Relaxed surfaces of TaZr2C3 (Immm)

Miller indices refer to the conventional cell with roughly a = 3.3 Å, b = 9.8 Å, c = 4.6 Å. A slab's termination, or an adsorbate's site, needn't be the most stable one. Unless it was free, the lattice is the bulk crystal's, which may come from another functional.

A (001) slab (12 C, 4 Ta and 8 Zr atoms), relaxed in RPBE:
24
Lattice="3.2806 0 0 0 9.8649 0 0 0 21.9639" pbc="T T F"
C 0 0 7.509
Zr 1.64 1.671 7.549
C 0 3.387 7.48
C 0 6.478 7.48
Zr 1.64 8.194 7.549
Ta 1.64 4.932 7.722
Ta 0 0 9.81
C 1.64 1.582 9.773
C 1.64 4.932 9.825
C 1.64 8.283 9.773
Zr 0 3.262 9.862
Zr 0 6.603 9.862
C 0 0 12.138
Zr 1.64 1.67 12.102
Zr 1.64 8.194 12.102
C 0 3.35 12.191
Ta 1.64 4.932 12.154
C 0 6.515 12.191
Ta 0 0 14.241
Zr 0 3.261 14.415
Zr 0 6.603 14.415
C 1.64 1.545 14.484
C 1.64 4.932 14.455
C 1.64 8.32 14.484

A (001) slab with H added as an adsorbate (24 C, 1 H, 8 Ta and 16 Zr atoms), relaxed in RPBE with the first 24 atoms held:
49
Lattice="6.5613 0 0 0 9.8649 0 0 0 21.9639" pbc="T T F"
C 0 3.387 6.23
C 3.281 3.387 6.23
C 0 6.478 6.23
C 3.281 6.478 6.23
C 0 0 6.259
C 3.281 0 6.259
Zr 1.64 1.671 6.299
Zr 4.921 1.671 6.299
Zr 1.64 8.194 6.299
Zr 4.921 8.194 6.299
Ta 1.64 4.932 6.472
Ta 4.921 4.932 6.472
C 1.64 1.582 8.523
C 4.921 1.582 8.523
C 1.64 8.283 8.523
C 4.921 8.283 8.523
Ta 0 0 8.56
Ta 3.281 0 8.56
Zr 0 3.262 8.612
Zr 3.281 3.262 8.612
C 1.64 4.932 8.575
C 4.921 4.932 8.575
Zr 0 6.603 8.612
Zr 3.281 6.603 8.612
Zr 4.92 1.678 10.843
C 0 0.001 10.899
C 3.28 0.002 10.9
Zr 1.64 1.675 10.855
C 0.001 3.351 10.943
C 3.279 3.351 10.943
Ta 1.639 4.927 10.894
Ta 4.92 4.922 10.879
C 0.003 6.517 10.948
C 3.277 6.517 10.948
Zr 1.641 8.192 10.869
Zr 4.921 8.194 10.851
Ta 3.324 0.039 12.985
Ta 6.518 0.038 12.986
Zr 3.306 6.564 13.146
Zr 6.534 6.563 13.147
C 4.92 1.549 13.241
C 1.639 1.56 13.233
Zr 0.003 3.266 13.161
Zr 3.275 3.266 13.161
C 1.639 4.927 13.203
C 4.92 4.941 13.207
C 4.92 8.333 13.226
C 1.64 8.329 13.305
H 1.639 7.941 14.371

A (130) slab (12 C, 4 Ta and 8 Zr atoms), relaxed in RPBE:
24
Lattice="4.6426 0 0 -2.3213 6.9674 0 0 0 22.0666" pbc="T T F"
C 2.321 2.311 7.541
C 0 4.559 7.496
Zr 2.321 0.023 7.605
C 0 0.063 7.578
Zr 2.321 4.62 7.62
Ta 0 2.315 7.733
C 0 2.282 9.808
C 0 6.963 9.837
Zr 2.321 2.335 9.91
Zr 0 4.658 9.898
C 2.321 4.695 9.883
Ta 2.321 6.938 9.889
Zr 0 2.315 12.157
C 0 4.655 12.23
Ta 2.321 4.68 12.177
C 2.321 6.922 12.184
Zr 0 6.96 12.168
C 2.321 2.368 12.258
Ta 2.321 2.335 14.333
Zr 0 0.03 14.447
C 0 2.34 14.526
Zr 0 4.627 14.462
C 2.321 4.587 14.489
C 2.321 0.091 14.571

A (130) slab with H added as an adsorbate (24 C, 1 H, 8 Ta and 16 Zr atoms), relaxed in RPBE with the first 24 atoms held:
49
Lattice="2.3213 6.9674 0 -9.2851 0 0 0 0 22.0666" pbc="T T F"
C -4.643 4.559 6.246
C 0 4.559 6.246
C -4.643 0.063 6.328
C 0 0.063 6.328
C -6.964 2.311 6.291
C -2.321 2.311 6.291
Zr -6.964 0.023 6.355
Zr -2.321 0.023 6.355
Zr -6.964 4.62 6.37
Zr -2.321 4.62 6.37
Ta -4.643 2.315 6.483
Ta 0 2.315 6.483
C -4.643 2.282 8.558
C 0 2.282 8.558
C -6.964 4.695 8.633
Zr -4.643 4.658 8.648
C -2.321 4.695 8.633
Zr 0 4.658 8.648
Ta -6.964 6.938 8.639
Ta -2.321 6.938 8.639
C -4.643 6.963 8.587
C 0 6.963 8.587
Zr -6.964 2.335 8.66
Zr -2.321 2.335 8.66
Zr -4.64 2.312 10.896
Zr -0.005 2.316 10.9
Ta -6.97 4.682 10.911
Ta -2.312 4.683 10.915
C -6.961 6.924 10.943
C -2.323 6.923 10.943
Zr -4.643 6.957 10.919
Zr 0.001 6.962 10.899
C -6.967 2.37 11.016
C -2.32 2.375 11.005
C -4.641 4.655 10.983
C -0.001 4.654 10.976
Ta -2.315 2.347 13.075
Ta -6.974 2.398 13.071
Zr -4.597 0.033 13.177
Zr -0.044 0.031 13.178
C -6.968 4.585 13.249
Zr -4.635 4.592 13.192
C -2.316 4.585 13.236
Zr -0.006 4.631 13.204
C -2.32 0.091 13.326
C -0.003 2.35 13.273
C -4.633 2.351 13.275
C -6.962 0.095 13.403
H -4.65 6.801 14.502
